Relaxed point defects in YNbSe2O8 (Cmce)

Each is one defect in a periodic cell, named by the atoms that it adds and removes. Nearby atoms may have rearranged, and its site needn't be the most stable one. Unless it was free, the lattice is the bulk crystal's, which may come from another functional.

Al in place of one Se atom (AlNb16O128Se31Y16, charge -1), loosely relaxed in r2SCAN:
192
Lattice="7.5825 -7.9638 0 -7.5825 -7.9638 0 0 0 -21.5733" pbc="T T T"
Y -1.869 -8.075 -21.524
Y 1.87 -8.071 -21.525
Y -5.782 -8.03 -21.542
Y 5.784 -8.033 -21.54
Y -1.921 -4.066 -21.53
Y 1.921 -4.063 -21.533
O 0.001 -15.319 -20.524
O -5.07 -6.026 -20.483
O 5.074 -6.028 -20.481
O -2.436 -6.049 -20.403
O 2.44 -6.047 -20.405
O 1.341 -2.032 -20.352
O -3.778 -11.439 -20.327
O 3.776 -11.438 -20.328
O -1.274 -10.283 -20.317
O 1.278 -10.28 -20.317
O 0 -7.527 -20.319
O -1.339 -2.033 -20.349
O -3.792 -8.167 -20.118
O 3.791 -8.167 -20.116
O 0.002 -4.154 -20.143
O 0.003 -12.552 -19.826
Se -3.793 -6.562 -19.461
Se 3.795 -6.561 -19.461
Se 0.003 -2.569 -19.423
Se 0.004 -10.807 -19.308
Al 0.003 -14.429 -19.043
Se -0.006 -6.812 -18.752
Se -3.775 -10.854 -18.717
Se 3.782 -10.851 -18.718
O -1.349 -7.704 -18.167
O 1.34 -7.696 -18.163
O -2.491 -3.872 -18.207
O 2.489 -3.863 -18.201
O -2.44 -11.781 -18.121
O 2.44 -11.765 -18.113
O -6.205 -7.06 -18.106
O 6.211 -7.053 -18.102
O 3.741 -7.75 -16.682
O -3.755 -7.735 -16.685
O 0.004 -3.804 -16.72
O -0.002 -11.945 -16.64
O -5.79 -9.657 -16.569
O 5.772 -9.654 -16.587
Nb -5.734 -7.816 -16.404
Nb 5.774 -7.815 -16.392
Nb 1.909 -7.908 -16.153
Nb -1.836 -3.878 -16.222
Nb 1.948 -3.869 -16.178
Nb -1.858 -11.911 -16.107
Nb 1.975 -11.888 -16.066
O -1.759 -9.741 -16.134
O 1.72 -9.735 -16.115
Nb -1.884 -7.913 -16.145
O -1.975 -5.687 -16.095
O 1.967 -5.687 -16.087
O -2.114 -13.685 -15.81
O 2.085 -13.681 -15.811
O -0.002 -15.648 -15.678
O -3.806 -11.498 -15.708
O 3.811 -11.494 -15.704
O -0.011 -7.571 -15.707
O -5.111 -7.879 -14.238
O 5.106 -7.883 -14.239
O -2.451 -7.687 -14.167
O 2.446 -7.682 -14.167
O -1.341 -3.477 -14.237
O 1.333 -3.482 -14.227
O -1.32 -11.599 -14.116
O 1.324 -11.604 -14.104
Se -3.888 -6.824 -13.702
Se 3.888 -6.823 -13.702
Se 0.003 -10.628 -13.597
Se -0.004 -2.592 -13.613
Se 0.001 -14.407 -12.938
Se -3.821 -10.399 -12.916
Se 3.819 -10.398 -12.912
Se 0 -6.4 -12.934
O 0 -7.997 -12.25
O -3.775 -4.032 -12.233
O 3.774 -4.033 -12.237
O -0.001 -0.045 -12.184
O -0.005 -3.309 -12.052
O -1.332 -13.845 -12.01
O 1.332 -13.846 -12.006
O -0.002 -11.188 -11.978
O -2.482 -9.869 -11.973
O 2.48 -9.869 -11.968
O -3.83 -7.322 -12.046
O 3.829 -7.324 -12.046
O -1.329 -5.875 -11.98
O 1.328 -5.875 -11.979
O -5.136 -9.879 -11.936
O 5.136 -9.878 -11.935
Y -1.942 -7.902 -10.861
Y 1.942 -7.902 -10.858
Y -1.874 -11.886 -10.841
Y 1.87 -11.887 -10.838
Y -5.658 -7.91 -10.803
Y 5.657 -7.908 -10.803
Y -1.866 -3.931 -10.815
Y 1.862 -3.931 -10.819
O -2.471 -5.953 -9.656
O -0.002 -12.483 -9.568
O -1.344 -9.921 -9.644
O 1.344 -9.923 -9.639
O 2.463 -5.952 -9.648
O -5.144 -5.945 -9.638
O 5.135 -5.942 -9.648
O 0.001 -4.545 -9.565
O -1.337 -1.975 -9.616
O 1.336 -1.977 -9.615
O -3.786 -8.495 -9.547
O 3.782 -8.495 -9.545
O 0.002 -15.776 -9.377
O -3.792 -11.786 -9.404
O 3.783 -11.788 -9.401
O 0.001 -7.796 -9.437
Se 0 -9.375 -8.722
Se -3.8 -5.414 -8.71
Se 3.796 -5.41 -8.711
Se 0.001 -1.436 -8.683
Se -0.017 -13.13 -7.989
Se -3.763 -9.128 -7.963
Se 3.796 -9.124 -7.959
Se -0.014 -5.195 -7.987
O -1.354 -12.21 -7.404
O 1.312 -12.219 -7.373
O -5.096 -8.214 -7.361
O -2.436 -8.193 -7.383
O 5.128 -8.186 -7.393
O -1.352 -4.272 -7.41
O 1.313 -4.28 -7.375
O 2.468 -8.21 -7.349
O 0.03 -8.091 -5.897
O -3.825 -4.124 -5.933
O 3.757 -4.124 -5.931
O 0.029 -0.113 -5.926
Nb -1.999 -11.966 -5.441
Nb 1.786 -11.974 -5.357
O -1.843 -10.145 -5.405
Nb -1.794 -7.988 -5.411
Nb 5.789 -7.981 -5.428
O -1.964 -6.167 -5.362
O 5.617 -6.159 -5.355
Nb -1.995 -4.004 -5.45
Nb 1.782 -4.014 -5.36
O -1.837 -2.183 -5.443
O 1.799 -2.184 -5.369
O 1.804 -10.144 -5.342
Nb -5.574 -7.992 -5.342
Nb 2.007 -7.997 -5.323
O -5.59 -6.159 -5.303
O 1.988 -6.166 -5.301
O -0.032 -12.213 -4.899
O -3.762 -8.25 -4.874
O 3.822 -8.252 -4.875
O -0.035 -4.256 -4.898
O -2.5 -12.179 -3.416
O 2.458 -12.171 -3.382
O -6.242 -8.259 -3.398
O -1.305 -8.266 -3.39
O 6.276 -8.287 -3.434
O 1.341 -8.248 -3.354
O -2.48 -4.234 -3.431
O 2.438 -4.228 -3.391
Se -3.799 -5.189 -2.874
Se 3.768 -5.191 -2.872
Se 0.021 -1.281 -2.885
Se 0.017 -9.215 -2.824
Se -0.001 -13.466 -2.14
Se -3.784 -9.521 -2.055
Se 3.789 -9.521 -2.053
Se -0.002 -5.564 -2.073
O -3.77 -7.932 -1.382
O 3.778 -7.931 -1.379
O -0.004 -3.973 -1.385
O -1.356 -14.053 -1.277
O 1.354 -14.05 -1.271
O -0.002 -11.924 -1.309
O -3.765 -4.653 -1.253
O 3.769 -4.654 -1.25
O -0.001 -0.753 -1.275
O -0.001 -8.669 -1.203
O -5.123 -10.064 -1.133
O -2.453 -10.069 -1.101
O 2.456 -10.065 -1.097
O 5.127 -10.067 -1.134
O -1.337 -6.105 -1.141
O 1.333 -6.101 -1.135
Y -1.96 -12.093 -0.021
Y 1.961 -12.09 -0.023

Al in place of one Se atom (AlNb16O128Se31Y16, charge +1), loosely relaxed in r2SCAN:
192
Lattice="7.5825 -7.9638 0 -7.5825 -7.9638 0 0 0 -21.5733" pbc="T T T"
O 0.021 -15.311 -20.604
O -2.628 -5.992 -20.504
O -3.804 -11.418 -20.353
O -1.28 -10.213 -20.363
O 1.289 -10.166 -20.369
O -0.047 -7.452 -20.364
O 2.428 -6.004 -20.441
O 5.116 -6.004 -20.408
O -1.36 -1.995 -20.369
O 1.324 -2.016 -20.415
O 3.747 -11.43 -20.346
O -3.872 -8.115 -20.168
O 3.774 -8.127 -20.158
O -5.347 -6.011 -20.162
O -0.029 -4.133 -20.186
O 0.052 -12.435 -19.958
Se 3.76 -6.53 -19.494
Se -0.007 -2.549 -19.47
Al 0.462 -14.179 -19.381
Se 0.016 -10.693 -19.371
Se -3.808 -6.569 -19.426
Se -3.778 -10.785 -18.763
Se 0.008 -6.777 -18.79
Se 3.753 -10.834 -18.74
O -2.459 -11.727 -18.168
O 1.31 -7.746 -18.223
O -1.384 -7.617 -18.201
O -2.494 -3.816 -18.217
O 2.458 -3.718 -18.179
O 2.426 -11.773 -18.134
O -0.5 -14.882 -17.911
O -6.605 -7.257 -17.944
O -3.864 -7.781 -16.767
O 3.838 -7.823 -16.77
O 0.006 -11.876 -16.67
O 0.003 -3.858 -16.74
O 5.871 -9.608 -16.547
Nb 2.045 -7.924 -16.267
Nb -1.837 -11.888 -16.181
O -5.831 -9.721 -16.223
O -1.862 -9.728 -16.24
O 1.77 -9.738 -16.185
Nb -1.797 -7.889 -16.165
Nb 5.904 -7.815 -16.155
O 1.957 -5.774 -16.203
Nb -1.822 -3.898 -16.24
Nb 1.963 -3.94 -16.163
O -2.097 -13.717 -16.11
Nb 1.985 -11.881 -16.071
Nb -5.613 -7.904 -16.115
O -2.019 -5.714 -16.129
O 2.043 -13.697 -15.887
O -3.806 -11.616 -15.684
O 3.821 -11.501 -15.728
O -0.011 -7.667 -15.75
O 0.025 -15.673 -15.42
O -1.351 -3.496 -14.259
O -1.33 -11.626 -14.189
O 5.126 -7.804 -14.239
O -2.44 -7.692 -14.196
O 2.479 -7.699 -14.244
O 1.3 -3.716 -14.212
O 1.324 -11.605 -14.134
O -5.054 -7.813 -14.148
Se 3.833 -6.795 -13.671
Se -0.017 -10.677 -13.581
Se -3.775 -6.771 -13.613
Se 0.041 -2.697 -13.618
Se 0.004 -14.406 -12.869
Se -3.786 -10.453 -12.88
Se 3.801 -10.43 -12.87
Se 0.006 -6.463 -12.891
O 0.002 -8.049 -12.19
O -3.782 -4.065 -12.199
O 3.794 -4.078 -12.187
O 0.002 -0.07 -12.181
O 3.805 -7.372 -12.066
O -0.018 -11.304 -11.996
O -3.766 -7.339 -12.008
O -1.331 -5.915 -11.967
O 1.344 -5.925 -11.961
O -0.011 -3.361 -12.044
O -1.338 -13.878 -11.935
O 1.353 -13.881 -11.942
O -5.128 -9.914 -11.948
O -2.458 -9.905 -11.938
O 2.456 -9.905 -11.935
O 5.125 -9.9 -11.915
Y -1.876 -11.922 -10.755
Y 1.873 -11.923 -10.774
Y -5.654 -7.946 -10.77
Y -1.912 -7.944 -10.761
Y 1.927 -7.944 -10.784
Y 5.663 -7.94 -10.762
Y -1.867 -3.958 -10.777
Y 1.864 -3.965 -10.783
O -1.335 -9.962 -9.587
O 1.336 -9.967 -9.602
O -5.121 -5.986 -9.602
O -2.452 -5.984 -9.609
O 2.456 -5.986 -9.615
O 5.117 -5.983 -9.603
O -1.333 -2.001 -9.595
O 1.333 -2.005 -9.612
O 0.001 -12.546 -9.541
O -3.787 -8.557 -9.537
O 3.782 -8.55 -9.544
O -0.001 -4.578 -9.549
O 0.006 -15.803 -9.36
O -3.802 -11.819 -9.359
O 3.794 -11.82 -9.368
O 0.009 -7.837 -9.367
Se 0.008 -9.422 -8.659
Se -3.785 -5.444 -8.668
Se 3.782 -5.445 -8.665
Se 0.006 -1.465 -8.663
Se 0 -13.139 -7.939
Se -3.789 -9.141 -7.93
Se 3.779 -9.141 -7.94
Se 0 -5.183 -7.95
O -1.335 -12.2 -7.38
O 1.324 -12.186 -7.377
O -5.13 -8.205 -7.38
O -2.472 -8.179 -7.37
O 2.441 -8.207 -7.378
O 5.1 -8.181 -7.387
O -1.337 -4.251 -7.383
O 1.322 -4.231 -7.385
O -0.019 -8.137 -5.874
O -3.802 -4.161 -5.881
O 3.781 -4.158 -5.889
O -0.016 -0.16 -5.898
Nb -1.877 -11.947 -5.384
Nb 1.909 -11.947 -5.397
O -1.9 -10.123 -5.387
O 1.859 -10.124 -5.363
Nb -5.689 -7.964 -5.387
Nb -1.905 -7.966 -5.376
Nb 1.892 -7.968 -5.38
Nb 5.677 -7.96 -5.401
O -5.689 -6.14 -5.357
O 1.889 -6.145 -5.372
Nb -1.872 -3.984 -5.39
Nb 1.907 -3.986 -5.402
O -1.896 -2.161 -5.412
O 1.856 -2.162 -5.38
O -1.936 -6.143 -5.334
O 5.645 -6.136 -5.35
O -0.011 -12.146 -4.877
O -3.808 -8.177 -4.874
O 3.774 -8.172 -4.886
O -0.011 -4.186 -4.882
O -2.483 -12.171 -3.382
O 2.452 -12.19 -3.376
O -1.35 -8.252 -3.366
O 6.224 -8.255 -3.415
O -6.281 -8.235 -3.402
O 1.311 -8.219 -3.371
O 2.444 -4.251 -3.393
O -2.471 -4.21 -3.385
Se -0.005 -9.197 -2.853
Se -3.789 -5.191 -2.884
Se 3.784 -5.204 -2.887
Se -0.025 -1.273 -2.935
Se 0.007 -13.452 -2.14
Se -3.781 -9.524 -2.129
Se 3.781 -9.466 -2.117
Se -0.031 -5.54 -2.121
O -0.01 -11.89 -1.353
O -3.794 -7.934 -1.438
O 3.766 -7.891 -1.414
O -0.025 -3.946 -1.437
O -1.349 -14.025 -1.266
O 3.764 -4.683 -1.25
O -0.033 -0.782 -1.307
O 1.359 -14.01 -1.232
O -5.132 -10.072 -1.221
O 2.439 -10.023 -1.171
O 5.091 -10.033 -1.169
O -0.02 -8.661 -1.219
O -1.359 -6.07 -1.161
O 1.303 -6.074 -1.179
O -3.788 -4.667 -1.245
O -2.474 -10.057 -1.134
Y -1.979 -12.069 -0.054
Y 1.961 -11.999 -0.107
Y -5.805 -8.074 -0.106
Y -1.894 -8.038 -0.045
Y 1.85 -8.027 -0.021
Y 5.774 -8.007 -0.006
Y -1.935 -4.003 -0.025
Y 1.896 -4.04 -0.035

Al in place of one Se atom (AlNb16O128Se31Y16, atomic moments summing to 0.8 μB), loosely relaxed in r2SCAN:
192
Lattice="7.5825 -7.9638 0 -7.5825 -7.9638 0 0 0 -21.5733" pbc="T T T"
Y -1.872 -8.082 -21.571
Y 1.867 -8.089 -21.562
O -0.001 -15.35 -20.534
O -5.085 -6.046 -20.496
O 5.078 -6.043 -20.503
O -2.434 -6.058 -20.434
O 2.427 -6.058 -20.427
O -1.347 -2.047 -20.382
O 1.345 -2.048 -20.384
O -3.777 -11.478 -20.331
O 3.775 -11.481 -20.332
O -1.276 -10.311 -20.338
O 1.284 -10.301 -20.338
O -0.005 -7.564 -20.325
O -0.002 -4.167 -20.172
O -3.787 -8.177 -20.146
O 3.786 -8.176 -20.14
O 0.011 -12.573 -19.836
Se -3.788 -6.571 -19.494
Se 3.787 -6.568 -19.496
Se 0 -2.579 -19.464
Se 0.005 -10.822 -19.334
Al 0.014 -14.431 -19.076
Se -0.001 -6.812 -18.781
Se -3.762 -10.843 -18.747
Se 3.767 -10.845 -18.748
O -1.34 -7.683 -18.152
O 1.334 -7.693 -18.157
O -2.492 -3.827 -18.188
O 2.496 -3.822 -18.184
O -2.443 -11.765 -18.1
O 2.447 -11.766 -18.097
O -6.209 -7.063 -18.103
O 6.236 -7.039 -18.092
O -3.753 -7.655 -16.682
O 3.759 -7.667 -16.686
O 0.004 -3.681 -16.695
O 0.003 -11.842 -16.619
O 5.716 -9.628 -16.561
O -5.716 -9.639 -16.541
Nb -5.714 -7.772 -16.404
Nb 5.771 -7.761 -16.39
O -1.838 -9.709 -16.155
O 1.822 -9.707 -16.151
Nb 1.919 -7.873 -16.16
Nb -1.87 -3.831 -16.204
Nb 1.93 -3.835 -16.182
Nb -1.871 -11.865 -16.094
Nb 1.938 -11.86 -16.071
Nb -1.877 -7.873 -16.142
O -1.889 -5.66 -16.136
O 1.888 -5.666 -16.148
O -2.034 -13.661 -15.816
O 2.019 -13.662 -15.825
O 0.008 -15.7 -15.682
O -3.808 -11.545 -15.67
O 3.816 -11.537 -15.671
O -0.001 -7.62 -15.673
O -5.107 -7.841 -14.246
O 5.114 -7.844 -14.248
O -2.45 -7.632 -14.181
O 2.457 -7.631 -14.189
O 1.337 -3.478 -14.23
O -1.339 -3.45 -14.236
O 1.327 -11.558 -14.116
O -1.321 -11.544 -14.122
Se -3.893 -6.795 -13.672
Se 3.9 -6.796 -13.675
Se 0.007 -10.6 -13.56
Se 0.008 -2.587 -13.588
Se 0.001 -14.413 -12.913
Se -3.815 -10.399 -12.885
Se 3.82 -10.397 -12.882
Se -0.001 -6.401 -12.902
O -0.001 -7.998 -12.222
O -3.777 -4.031 -12.207
O 3.779 -4.033 -12.209
O -0.001 -0.049 -12.159
O -1.335 -13.848 -11.995
O 1.338 -13.85 -11.992
O 0.001 -11.215 -11.969
O 2.471 -9.869 -11.952
O -3.826 -7.34 -12.039
O 3.829 -7.342 -12.042
O -1.332 -5.877 -11.954
O 1.333 -5.878 -11.955
O -0.002 -3.328 -12.046
O -5.141 -9.882 -11.922
O -2.474 -9.87 -11.945
O 5.139 -9.88 -11.91
Y -1.874 -11.891 -10.8
Y 1.874 -11.893 -10.799
Y -5.659 -7.915 -10.77
Y -1.938 -7.906 -10.817
Y 1.939 -7.905 -10.822
Y 5.659 -7.914 -10.767
Y -1.866 -3.934 -10.781
Y 1.865 -3.937 -10.784
O -0.004 -12.508 -9.559
O -1.342 -9.93 -9.612
O 1.34 -9.931 -9.624
O -5.139 -5.952 -9.617
O -2.471 -5.96 -9.632
O 2.464 -5.958 -9.621
O 5.132 -5.952 -9.631
O -0.004 -4.561 -9.553
O -1.338 -1.982 -9.586
O 1.33 -1.983 -9.606
O -3.789 -8.516 -9.538
O 3.78 -8.513 -9.537
O -3.789 -11.794 -9.377
O 3.787 -11.795 -9.376
O 0.002 -7.804 -9.408
O 0.001 -15.784 -9.35
Se 0.004 -9.384 -8.694
Se -3.796 -5.421 -8.683
Se 3.8 -5.42 -8.684
Se 0.004 -1.447 -8.656
Se 0.007 -13.133 -7.969
Se 0.007 -5.19 -7.966
Se -3.77 -9.129 -7.944
Se 3.787 -9.128 -7.944
O -1.343 -12.232 -7.382
O 1.315 -12.175 -7.388
O -5.122 -8.223 -7.369
O -2.47 -8.158 -7.369
O 2.444 -8.219 -7.359
O 5.096 -8.161 -7.378
O -1.343 -4.288 -7.384
O 1.316 -4.23 -7.391
O -0.014 -8.149 -5.887
O -3.808 -4.175 -5.919
O 3.774 -4.178 -5.919
O -0.014 -0.167 -5.917
Nb -1.834 -11.966 -5.375
Nb 1.959 -11.967 -5.42
O -1.944 -10.138 -5.427
O 1.844 -10.139 -5.358
Nb -5.615 -7.986 -5.356
Nb -1.828 -7.989 -5.392
Nb 5.754 -7.982 -5.41
O -5.719 -6.153 -5.375
O 1.86 -6.162 -5.38
Nb -1.828 -4.005 -5.379
Nb 1.955 -4.006 -5.425
O -1.929 -2.178 -5.448
O 1.84 -2.178 -5.383
Nb 1.966 -7.991 -5.341
O -1.951 -6.161 -5.32
O 5.629 -6.153 -5.316
O -0.018 -12.135 -4.877
O -3.805 -8.175 -4.855
O 3.779 -8.177 -4.857
O -0.015 -4.184 -4.88
O -2.493 -12.165 -3.396
O 2.461 -12.222 -3.403
O -6.272 -8.257 -3.411
O -1.335 -8.31 -3.38
O 6.243 -8.32 -3.423
O 1.314 -8.244 -3.366
O 2.441 -4.282 -3.415
O -2.472 -4.224 -3.407
Se -3.779 -5.215 -2.89
Se 3.791 -5.214 -2.889
Se 0.009 -1.302 -2.901
Se 0.013 -9.237 -2.837
Se 0.002 -13.487 -2.169
Se -3.783 -9.538 -2.087
Se 3.786 -9.536 -2.084
Se 0.003 -5.579 -2.111
O -3.776 -7.949 -1.41
O 3.771 -7.949 -1.403
O -0.002 -3.989 -1.414
O -1.357 -14.072 -1.307
O 1.347 -14.073 -1.29
O -0.002 -11.946 -1.334
O -3.772 -4.69 -1.262
O 3.762 -4.688 -1.262
O -0.006 -0.785 -1.286
O -5.125 -10.084 -1.17
O 5.116 -10.084 -1.155
O -0.004 -8.7 -1.211
O -1.336 -6.12 -1.179
O 1.324 -6.121 -1.159
O -2.463 -10.085 -1.114
O 2.453 -10.085 -1.129
Y -1.962 -12.11 -0.062
Y 1.958 -12.11 -0.059
Y -5.784 -8.05 -0.006
Y 5.78 -8.047 -0.003
Y -1.921 -4.079 -0.003
Y 1.918 -4.078 -0.001

Al in place of one Se atom (AlNb16O128Se31Y16, charge -2, atomic moments summing to 0.9 μB), loosely relaxed in r2SCAN:
192
Lattice="7.5825 -7.9638 0 -7.5825 -7.9638 0 0 0 -21.5733" pbc="T T T"
Y -1.929 -11.903 -21.562
Y 1.924 -11.903 -21.565
Y -5.727 -7.926 -21.56
Y 5.724 -7.925 -21.555
Y -1.859 -7.916 -21.535
Y 1.855 -7.915 -21.535
Y -1.936 -3.937 -21.543
Y 1.931 -3.938 -21.549
O -1.332 -9.883 -20.381
O 1.33 -9.882 -20.38
O -5.139 -5.906 -20.378
O -2.484 -5.895 -20.37
O 2.482 -5.894 -20.379
O 5.133 -5.905 -20.38
O -1.332 -1.914 -20.399
O 1.327 -1.915 -20.408
O -0.001 -15.316 -20.286
O -3.783 -11.268 -20.345
O 3.773 -11.266 -20.344
O -0.002 -7.295 -20.321
O -0.001 -12.005 -20.17
O -3.807 -8.032 -20.14
O 3.804 -8.031 -20.135
O -0.002 -4.036 -20.142
Se -0.001 -10.43 -19.442
Se -3.81 -6.451 -19.431
Se 3.804 -6.446 -19.431
Se 0.001 -2.446 -19.45
Se 0.023 -14.62 -18.707
Se -3.755 -10.689 -18.73
Se 3.746 -10.684 -18.73
Se -0.005 -6.753 -18.682
O -2.466 -11.702 -18.196
O 2.447 -11.684 -18.192
O -1.351 -7.698 -18.178
O 1.359 -7.672 -18.181
O -2.448 -3.584 -18.206
O 2.428 -3.574 -18.206
O -6.257 -7.571 -18.067
O 6.29 -7.53 -18.038
O -0.007 -11.827 -16.757
O -0.003 -3.878 -16.814
O -3.875 -7.845 -16.518
O 3.868 -7.834 -16.517
O -2.03 -5.731 -16.267
Nb -1.827 -11.878 -16.197
O -1.807 -9.728 -16.172
O 1.768 -9.722 -16.185
O 1.997 -5.715 -16.245
Nb -1.806 -3.919 -16.232
Nb 1.941 -3.892 -16.176
Nb 1.965 -11.862 -16.148
Nb -1.892 -7.894 -16.112
Nb 1.935 -7.889 -16.126
O -1.605 -1.727 -16.116
O 1.553 -1.727 -16.116
O -2.012 -13.689 -15.992
O 1.953 -13.694 -16.039
Nb -5.743 -7.882 -16.03
Nb 5.778 -7.876 -16.008
O 3.804 -11.558 -15.782
O -3.812 -11.535 -15.791
O -0.006 -7.611 -15.71
O -0.01 -15.344 -14.896
O -1.323 -11.616 -14.22
O 1.326 -11.608 -14.217
O -1.313 -3.752 -14.241
O 1.318 -3.729 -14.222
O -5.023 -7.927 -14.072
O 5.02 -7.935 -14.06
O -2.39 -7.571 -14.135
O 2.388 -7.577 -14.136
Se -0.003 -10.663 -13.649
Se -3.845 -6.789 -13.555
Se 3.843 -6.793 -13.557
Se -0.008 -2.787 -13.608
Al 0 -14.782 -13.104
Se -3.831 -10.492 -12.944
Se 3.833 -10.493 -12.945
Se -0.004 -6.508 -12.847
O -1.397 -14.011 -12.28
O 1.403 -14.011 -12.288
O -3.734 -4.147 -12.307
O 3.735 -4.147 -12.309
O -0.002 -8.118 -12.199
O 0 -11.28 -12.068
O -0.005 -3.471 -12.051
O 0.002 -0.347 -12.133
O -5.134 -9.992 -11.957
O -2.471 -9.995 -12.03
O 2.48 -9.993 -12.023
O 5.145 -9.995 -11.968
O -3.742 -7.38 -11.964
O 3.738 -7.374 -11.961
O -1.323 -5.993 -11.88
O 1.319 -5.991 -11.886
Y -1.846 -12.192 -11.072
Y 1.847 -12.191 -11.072
Y -5.767 -7.972 -10.963
Y 5.765 -7.97 -10.968
Y -1.932 -8.052 -10.774
Y 1.931 -8.05 -10.776
Y -1.881 -4.022 -10.779
Y 1.879 -4.021 -10.784
O -1.342 -10.08 -9.703
O 1.341 -10.079 -9.705
O -5.186 -6.073 -9.681
O 5.186 -6.071 -9.679
O 0.001 -12.607 -9.625
O -3.83 -8.602 -9.56
O 3.83 -8.599 -9.56
O -2.485 -6.059 -9.589
O 2.484 -6.058 -9.591
O -1.341 -2.083 -9.607
O 1.334 -2.083 -9.61
O -3.729 -11.905 -9.491
O 3.727 -11.906 -9.49
O 0 -4.647 -9.546
O -0.003 -15.857 -9.372
O -0.001 -7.947 -9.381
Se 0 -9.584 -8.764
Se -3.87 -5.501 -8.741
Se 3.868 -5.5 -8.742
Se -0.002 -1.513 -8.696
Se 0.003 -13.204 -8.034
Se -3.837 -9.231 -7.994
Se 3.831 -9.231 -7.996
Se 0.004 -5.215 -7.946
O -1.324 -12.277 -7.409
O 1.333 -12.276 -7.415
O -5.138 -8.272 -7.368
O -2.48 -8.333 -7.388
O 2.472 -8.333 -7.395
O 5.13 -8.274 -7.362
O -1.33 -4.273 -7.382
O 1.335 -4.265 -7.388
O -0.009 -8.076 -5.92
O -3.784 -4.07 -5.919
O 3.798 -4.068 -5.918
O -0.009 -0.083 -5.872
Nb -1.84 -11.99 -5.421
Nb 1.911 -11.986 -5.447
O 1.742 -10.173 -5.351
Nb -5.7 -7.995 -5.408
Nb -1.945 -8.01 -5.422
Nb 1.879 -8.007 -5.448
Nb 5.633 -7.998 -5.385
O -2.044 -6.186 -5.39
O 2.03 -6.186 -5.406
Nb -1.85 -4.02 -5.39
Nb 1.921 -4.015 -5.417
O -1.736 -10.171 -5.339
O -5.528 -6.177 -5.335
O 5.516 -6.175 -5.325
O -1.749 -2.197 -5.319
O 1.753 -2.198 -5.328
O 0.008 -12.321 -4.931
O -3.795 -8.321 -4.9
O 3.777 -8.32 -4.9
O 0.007 -4.346 -4.92
O -2.456 -12.155 -3.4
O 2.464 -12.157 -3.408
O -6.256 -8.183 -3.381
O -1.336 -8.174 -3.406
O 1.325 -8.175 -3.414
O 6.243 -8.182 -3.375
O -2.458 -4.239 -3.395
O 2.465 -4.245 -3.405
Se -0.004 -9.109 -2.844
Se -3.809 -5.152 -2.839
Se 3.815 -5.153 -2.839
Se -0.005 -1.162 -2.834
Se -0.002 -13.391 -2.099
Se -3.782 -9.402 -2.09
Se 3.78 -9.402 -2.088
Se -0.004 -5.427 -2.075
O -0.002 -11.802 -1.408
O -3.788 -7.817 -1.386
O 3.784 -7.816 -1.383
O -0.004 -3.833 -1.393
O -1.333 -13.927 -1.152
O 1.331 -13.927 -1.154
O -5.12 -9.946 -1.157
O -0.001 -8.506 -1.235
O -3.799 -4.55 -1.232
O 3.795 -4.55 -1.233
O -0.003 -0.578 -1.22
O -2.449 -9.937 -1.144
O 2.443 -9.936 -1.148
O 5.114 -9.945 -1.149
O -1.337 -5.955 -1.126
O 1.332 -5.955 -1.131
